Relaxed structures from a DFT study of an O vacancy near the interface of Al2O3 on GaN(0001)

They can include metastable forms and reference structures, such as a clean host or a free molecule. Learned potentials proposed many of the starting structures, and made any amorphous part.

A periodic cell (Al104Ga150H8N150O157, charge +1, net moment 1 μB), relaxed in HSE06:
569
Lattice="11.037 11.47 0 -11.92 11.47 0 -0.3313 -0.3754 23.6772" pbc="T T T"
N -3.611 5.499 0.037
N 0.795 10.088 0.034
N 2.544 3.99 0.073
N -0.519 4.785 0.108
N -4.51 8.558 0.149
N -3.159 13.926 0.133
N 8.302 13.922 0.117
N 2.089 15.472 0.08
N -0.954 16.252 0.14
N -4.042 16.967 0.061
N 0.357 21.546 0.058
N 0.34 1.682 0.201
N 4.75 6.265 0.174
N 1.69 7.06 0.25
N 6.964 8.549 0.155
N -7.564 9.375 0.183
N 3.907 9.363 0.182
N -5.374 11.647 0.241
N 6.101 11.64 0.234
N -0.098 13.156 0.2
N 4.312 17.738 0.163
N -1.429 7.834 0.288
N -2.319 10.889 0.28
N 9.158 10.878 0.293
N 1.249 18.531 0.265
N -1.868 19.295 0.305
Ga 2.547 10.627 0.738
Ga -6.747 12.953 0.695
Ga 4.721 12.953 0.669
Ga -9.768 13.667 0.723
Ga 1.725 13.662 0.704
Ga -4.543 15.208 0.69
Ga 6.917 15.21 0.669
Ga 3.875 15.941 0.747
Ga -1.002 3.013 0.764
Ga 1.227 5.24 0.787
Ga -1.896 6.003 0.793
Ga -4.916 6.751 0.766
Ga 3.483 7.576 0.818
Ga 0.346 8.356 0.829
Ga -5.8 9.829 0.83
Ga 5.669 9.827 0.825
Ga -8.93 10.619 0.759
Ga -0.508 11.336 0.798
Ga -1.427 14.477 0.791
Ga -7.603 15.946 0.762
Ga 0.796 16.71 0.811
Ga -2.33 17.469 0.822
Ga -5.359 18.218 0.778
Ga 3.049 19.045 0.818
Ga -0.954 22.802 0.807
Ga -2.788 9.083 0.883
Ga 8.686 9.075 0.893
Ga -3.608 12.199 0.861
Ga 7.861 12.198 0.854
Ga -0.096 19.817 0.855
N 2.115 2.205 2.683
N -0.973 2.976 2.717
N 4.311 4.492 2.718
N 1.234 5.263 2.733
N -1.862 6.018 2.745
N -4.946 6.793 2.727
N 6.534 6.788 2.737
N -8.934 10.627 2.717
N 2.543 10.626 2.703
N -0.523 11.378 2.74
N -6.732 12.918 2.675
N 4.746 12.916 2.66
N 1.675 13.675 2.674
N -1.412 14.446 2.737
N -4.521 15.2 2.685
N 6.956 15.203 2.67
N 3.867 15.966 2.71
N -0.963 22.845 2.747
N 3.44 7.566 2.755
N 0.357 8.334 2.764
N -2.753 9.096 2.805
N 8.726 9.09 2.813
N -5.828 9.861 2.765
N 5.65 9.856 2.761
N -3.628 12.166 2.786
N 7.85 12.163 2.779
N 0.792 16.736 2.752
N -2.302 17.486 2.768
N 3 19.04 2.755
N -0.084 19.802 2.784
Ga 2.994 12.409 3.339
Ga -6.276 14.691 3.344
Ga 5.2 14.689 3.326
Ga 0.351 1.701 3.361
Ga 2.55 3.982 3.364
Ga -0.533 4.754 3.378
Ga -3.635 5.503 3.351
Ga 4.765 6.279 3.36
Ga 1.675 7.046 3.387
Ga -1.417 7.806 3.383
Ga -4.519 8.571 3.404
Ga 6.957 8.571 3.407
Ga -7.604 9.359 3.378
Ga 3.87 9.361 3.368
Ga 0.799 10.115 3.398
Ga -2.295 10.886 3.401
Ga 9.18 10.885 3.4
Ga -5.407 11.658 3.376
Ga 6.067 11.659 3.363
Ga -8.485 12.41 3.353
Ga -0.081 13.168 3.364
Ga -3.188 13.957 3.38
Ga 8.287 13.959 3.364
Ga 2.113 15.448 3.363
Ga -0.97 16.222 3.399
Ga -4.076 16.973 3.369
Ga 4.325 17.747 3.355
Ga 1.239 18.516 3.401
Ga -1.859 19.275 3.401
Ga 0.357 21.585 3.41
N 0.349 1.697 5.319
N 2.542 3.988 5.322
N -0.533 4.753 5.333
N -3.63 5.522 5.303
N 4.76 6.294 5.314
N 1.665 7.046 5.336
N -1.416 7.813 5.332
N -4.513 8.593 5.346
N 6.967 8.591 5.349
N -7.611 9.361 5.329
N 3.867 9.361 5.319
N 0.785 10.111 5.341
N -2.294 10.887 5.348
N 9.187 10.883 5.347
N -5.404 11.657 5.325
N 6.076 11.656 5.312
N -8.494 12.411 5.313
N 2.983 12.411 5.299
N -0.092 13.167 5.32
N -3.18 13.945 5.336
N 8.3 13.944 5.32
N -6.276 14.698 5.304
N 5.201 14.698 5.287
N 2.099 15.457 5.321
N -4.071 16.99 5.321
N 4.317 17.764 5.309
N 1.226 18.515 5.348
N -1.855 19.281 5.349
N -0.975 16.223 5.351
N 0.346 21.579 5.353
Ga 4.315 4.507 5.929
Ga -4.948 6.798 5.943
Ga 3.432 7.573 5.947
Ga 4.745 12.922 5.942
Ga 6.963 15.213 5.939
Ga 3.874 15.973 5.923
Ga -0.087 -0.081 5.991
Ga 2.103 2.207 5.973
Ga -0.971 2.969 5.97
Ga 1.224 5.267 5.981
Ga -1.868 6.029 5.953
Ga 6.53 6.801 5.952
Ga -8.044 7.569 5.955
Ga 0.344 8.327 5.978
Ga -2.732 9.096 5.968
Ga 8.746 9.095 5.975
Ga -5.844 9.873 5.962
Ga 5.634 9.875 5.953
Ga -8.932 10.632 5.98
Ga 2.545 10.635 5.969
Ga -0.528 11.391 5.99
Ga -3.632 12.155 5.966
Ga 7.847 12.155 5.953
Ga -6.733 12.923 5.958
Ga 1.665 13.674 5.974
Ga -1.408 14.436 5.983
Ga -4.513 15.213 5.959
Ga 0.787 16.733 5.992
Ga -2.307 17.497 5.971
Ga -0.094 19.793 5.992
N 2.094 2.209 7.939
N -0.963 2.961 7.933
N -4.07 3.747 7.887
N 4.312 4.521 7.876
N -1.874 6.03 7.901
N -4.941 6.819 7.887
N 6.537 6.822 7.898
N -8.054 7.58 7.906
N 3.426 7.583 7.898
N 0.344 8.324 7.931
N -2.717 9.1 7.918
N 8.764 9.096 7.925
N -5.851 9.889 7.913
N 5.63 9.889 7.899
N -8.944 10.636 7.933
N 2.531 10.639 7.917
N -11.993 11.381 7.949
N -0.52 11.386 7.946
N -3.636 12.148 7.922
N 7.851 12.144 7.905
N -6.748 12.931 7.912
N 4.731 12.927 7.889
N 1.653 13.677 7.934
N -1.404 14.428 7.944
N -4.512 15.219 7.912
N 3.868 15.987 7.868
N -2.314 17.497 7.921
N -0.093 19.789 7.946
N 1.216 5.269 7.953
N 0.773 16.736 7.965
Ga -2.75 2.46 8.52
Ga 2.568 3.992 8.535
Ga -3.637 5.533 8.541
Ga -6.711 6.303 8.485
Ga 4.765 6.312 8.49
Ga -4.501 8.619 8.505
Ga 6.975 8.628 8.51
Ga -7.617 9.365 8.546
Ga 3.862 9.376 8.531
Ga 6.068 11.679 8.544
Ga -3.184 13.931 8.539
Ga -6.29 14.719 8.51
Ga 5.191 14.71 8.495
Ga 2.128 15.453 8.543
Ga 0.342 1.678 8.615
Ga -0.579 4.761 8.562
Ga 1.674 7.07 8.561
Ga -1.416 7.796 8.571
Ga -10.689 10.088 8.612
Ga 0.788 10.096 8.601
Ga -2.286 10.888 8.57
Ga 9.192 10.887 8.568
Ga -5.413 11.677 8.559
Ga -8.504 12.41 8.579
Ga 2.98 12.411 8.579
Ga -0.092 13.148 8.629
Ga -1.017 16.224 8.581
Ga -4.079 17.011 8.555
Ga 1.235 18.53 8.579
Ga -1.854 19.265 8.584
N -6.698 6.324 10.408
N 4.777 6.333 10.418
N -4.491 8.672 10.436
N 6.986 8.683 10.443
N 5.187 14.731 10.421
N -2.751 2.464 10.453
N 2.595 3.993 10.504
N -0.608 4.764 10.535
N -3.666 5.538 10.499
N 1.693 7.05 10.543
N -1.414 7.768 10.522
N -7.631 9.379 10.494
N 3.851 9.394 10.471
N -2.27 10.903 10.518
N 9.221 10.894 10.515
N -5.452 11.727 10.524
N 6.046 11.726 10.49
N 2.956 12.411 10.535
N -3.188 13.939 10.478
N -6.301 14.743 10.452
N 2.153 15.455 10.505
N -4.112 17.019 10.519
N -1.848 19.233 10.541
N 0.335 1.649 10.622
N -10.671 10.029 10.582
N 0.798 10.041 10.564
N -8.534 12.417 10.553
N -0.1 13.121 10.628
N -1.052 16.223 10.557
N 1.253 18.505 10.566
Ga -4.093 3.729 11.039
Ga 1.212 5.243 10.98
Ga -4.526 15.208 11.039
Ga 0.777 16.691 11.006
Ga -1.025 2.951 11.103
Ga 4.364 4.585 11.085
Ga -4.963 6.869 11.054
Ga 6.509 6.893 11.066
Ga -7.989 7.58 11.093
Ga 3.482 7.611 11.071
Ga -2.707 9.121 11.075
Ga 8.772 9.12 11.08
Ga -5.845 9.911 11.058
Ga 5.627 9.939 11.06
Ga -6.789 13.009 11.13
Ga -1.45 14.409 11.144
Ga 3.933 16.029 11.064
Ga 2.091 2.242 11.174
Ga 0.332 8.264 11.226
Ga -8.94 10.622 11.207
Ga 2.535 10.63 11.2
Ga -3.64 12.154 11.166
Ga 7.837 12.153 11.152
Ga 4.71 12.998 11.159
Ga 1.681 13.695 11.209
Ga -1.956 6.039 11.264
Ga -11.993 11.277 11.285
Ga -0.516 11.287 11.286
Ga -2.39 17.502 11.27
Ga -0.102 19.713 11.255
H -3.621 12.13 12.706
H 7.887 12.105 12.689
O 1.125 5.047 12.813
O -4.888 7.379 12.817
O 6.581 7.416 12.828
O 0.639 16.505 12.839
O -7.601 7.471 12.896
O 3.866 7.549 12.874
O -2.419 8.998 12.905
O -6.127 9.932 12.881
O 5.322 10.02 12.877
O 4.391 13.384 12.94
O -7.2 13.54 12.948
O -4.615 14.868 12.871
O 6.879 14.859 12.865
O 4.31 16.223 12.912
O -2.834 20.441 12.911
O -1.085 3.03 13.024
O -7.185 16.284 12.961
O 1.885 2.467 13.083
O -2.484 6.162 13.104
O 0.231 7.916 13.124
O -0.263 10.74 13.086
O -8.882 10.911 13.111
O 2.546 10.858 13.084
O 1.399 13.942 13.055
O -1.542 14.477 13.085
O -2.904 17.616 13.133
O -0.661 22.174 13.079
O -0.207 19.338 13.182
Al -3.333 7.697 13.649
Al 0.518 3.59 13.705
Al 5.169 14.77 13.74
Al -3.779 19.165 13.654
Al -6.16 8.302 13.806
Al 5.291 8.415 13.801
Al -6.26 14.887 13.766
Al 0.057 15.06 13.789
Al -2.744 2.927 13.862
Al 3.994 6.139 13.919
Al 0.832 6.432 13.883
Al -7.284 10.747 13.949
Al 4.15 10.919 13.94
Al -3.211 14.371 13.896
Al 3.573 17.499 13.929
Al 0.387 17.846 13.947
Al -1.342 20.686 14.047
Al -0.927 9.232 14.051
Al -8.608 13.635 14.107
Al -10.369 11.202 14.316
Al 1.121 11.162 14.29
Al 2.382 13.886 14.555
O -0.378 5.494 14.735
O -3.297 12.791 14.742
O 8.191 12.813 14.707
O 2.406 6.223 14.761
O -0.752 16.712 14.827
O 1.974 17.655 14.773
Al -2.154 5.776 14.899
O -4.524 8.596 14.855
O 6.971 8.636 14.852
Al -2.6 17.213 14.909
O 0.337 0.891 15.039
O 5.083 6.898 15.039
O -7.217 9.338 14.986
O 4.227 9.431 14.972
O 5.09 11.938 15.025
O -6.484 11.954 14.957
O -7.785 14.941 15.04
O 3.678 15.064 15.005
O -6.382 6.812 15.054
O -1.908 7.681 15.088
O -2.287 19.091 15.103
O -2.457 4.023 15.169
O 0.705 9.662 15.228
O 9.449 10.236 15.194
O -2.043 10.263 15.214
O 2.597 12.225 15.218
O -8.953 12.284 15.239
O -0.037 12.277 15.159
O -5.246 14.435 15.211
O 6.225 14.456 15.225
O -2.956 15.495 15.186
Al -1.787 11.983 15.347
Al 9.645 11.964 15.32
O 0.279 21.179 15.266
O 0.824 3.466 15.434
O 0.893 14.631 15.37
Al -4.948 12.606 15.551
Al 6.578 12.655 15.586
O -3.945 5.919 15.662
O -4.42 17.403 15.68
Al -3.503 9.602 15.935
Al 7.969 9.645 15.941
Al -4.967 7.292 16.128
Al 6.491 7.335 16.115
Al -3.976 4.207 16.298
Al -4.464 15.681 16.304
Al -0.117 4.845 16.431
Al 0.454 2.048 16.454
Al 2.365 6.422 16.532
O -4.286 11.055 16.507
O 7.297 11.119 16.549
Al -7.508 12.311 16.521
Al 4.06 12.295 16.507
Al 1.962 17.927 16.526
Al 0.163 13.438 16.635
Al -0.625 16.509 16.627
Al -7.418 9.104 16.674
Al 4.024 9.122 16.653
Al 3.929 15.417 16.736
O -1.196 1.376 16.825
O -8.92 8.194 16.844
O 2.52 8.172 16.843
O -1.613 12.904 16.826
Al -7.622 15.336 16.767
O -1.722 5.767 16.934
Al 0.973 9.159 16.884
O 0.299 17.913 16.93
Al 0.539 20.592 16.901
O 0.762 6.208 17.021
Al -1.852 7.549 17.015
O -2.206 17.294 16.969
Al -2.302 19.077 17.007
O -3.506 8.249 17.092
O 7.972 8.283 17.083
O -5.832 12.872 17.162
O 5.712 12.896 17.209
O 5.305 8.038 17.345
O 3.379 13.825 17.29
O 3.256 5.177 17.429
O -6.158 8.017 17.353
O -0.691 8.847 17.419
O -7.544 10.719 17.433
O -6.02 15.913 17.374
O 5.502 15.975 17.379
O 2.807 16.67 17.425
O -1.14 20.353 17.439
O 3.959 10.727 17.451
O -8.187 13.783 17.453
O -0.49 15.004 17.512
O -0.114 3.442 17.633
O -2.953 3.767 17.78
O -3.425 15.283 17.782
Al -4.804 11.812 18.032
Al -2.37 13.917 18.018
Al -1.838 2.444 18.061
Al 6.736 11.849 18.079
O 1.039 12.861 18.116
O -9.908 9.816 18.515
O 1.552 9.867 18.471
Al -2.388 5.321 18.665
O -3.45 12.626 18.717
Al -2.85 16.823 18.699
O 8.086 12.65 18.785
O -1.769 7.183 18.978
Al 2.871 13.79 18.982
O -2.21 18.701 19.013
Al -6.397 7.656 19.073
Al 5.062 7.672 19.066
Al -1.212 9.284 19.093
Al -1.663 20.708 19.13
O -5.61 10.787 19.224
O 5.912 10.793 19.231
Al 1.075 11.453 19.207
Al -8.415 13.841 19.234
Al -5.985 16.129 19.181
Al 5.469 16.096 19.202
O -2.808 10.105 19.347
Al -7.435 10.621 19.322
Al 4.086 10.647 19.343
O -0.646 11.006 19.287
Al -10.392 11.333 19.333
O -1.066 22.449 19.309
O 2.156 3.603 19.369
Al 2.919 5.311 19.355
O -6.821 5.997 19.436
O 4.662 5.992 19.419
O -7.735 8.784 19.422
O 3.734 8.804 19.414
O 8.69 10.099 19.388
Al -0.144 14.916 19.385
O 1.685 15.13 19.352
Al 2.501 16.761 19.38
Al 0.299 3.462 19.454
O -0.803 4.916 19.547
O 1.685 6.631 19.495
O -8.654 12.054 19.5
O -1.388 13.653 19.501
O -1.216 16.42 19.45
O 1.236 18.081 19.476
O -0.835 2.101 19.558
Al 1.93 8.443 19.646
O 2.946 12.07 19.591
O -3.924 5.19 19.697
Al 9.421 11.927 19.709
Al -2.081 11.95 19.66
O 4.365 14.745 19.676
O -4.365 16.686 19.714
Al 1.506 19.864 19.676
Al -0.195 6.645 19.796
O -6.962 14.737 19.756
Al -0.632 18.11 19.824
O -4.984 8.104 19.944
O 6.485 8.097 19.941
Al -4.384 9.699 19.864
Al 7.103 9.688 19.873
O 0.106 8.492 20.06
O -0.321 19.947 20.104
O 1.127 11.194 21.129
O -10.348 11.147 21.194
O 0.553 3.627 21.336
O 3.082 5.094 21.287
O -7.551 10.634 21.282
O 3.971 10.616 21.309
O 0.093 15.081 21.312
O 2.615 16.588 21.305
O -2.592 12.089 21.404
O 8.872 12.075 21.433
O -5.15 13.53 21.4
O 6.288 13.553 21.352
O -8.509 13.716 21.447
O -9.433 8.624 21.487
O 2.028 8.659 21.464
O 2.964 13.747 21.547
O 5.375 16.239 21.53
O -2.518 3.842 21.592
Al -3.866 5.126 21.638
O -0.68 6.337 21.562
O 7.234 9.749 21.642
O -4.245 9.768 21.633
Al -6.589 14.436 21.639
Al 4.801 14.41 21.564
O -2.946 15.326 21.601
O -6.08 16.26 21.587
O -1.139 17.773 21.566
O -3.453 6.92 21.723
O -6.645 7.644 21.744
O 4.822 7.638 21.742
O -1.45 9.263 21.736
Al 2.719 11.92 21.668
Al -4.294 16.607 21.68
O -3.898 18.393 21.736
Al 0.469 9.595 21.76
Al -8.78 11.901 21.751
O -1.89 20.713 21.759
Al 0.028 21.007 21.803
Al 2.248 3.631 21.868
Al -0.876 4.535 21.889
Al -4.839 8.069 21.889
Al 6.625 8.064 21.894
Al -3.534 13.596 21.925
Al 7.901 13.593 21.908
Al 1.796 15.102 21.867
Al -1.301 15.979 21.937
Al 4.487 5.892 21.99
Al -7.809 9.002 22.006
Al 3.655 9.003 22.003
Al 4.045 17.361 21.977
Al -1.844 7.527 22.139
Al -2.713 10.472 22.138
Al 8.759 10.456 22.155
Al -2.29 18.979 22.159
H -0.015 1.287 22.86
H 1.347 6.719 22.909
H 5.808 11.236 22.892
H -5.656 11.251 22.9
H -0.454 12.764 22.859
H 0.91 18.181 22.924
N 2.654 11.979 23.647
N -8.823 11.988 23.674
N -6.654 14.336 23.661
N 4.82 14.336 23.651
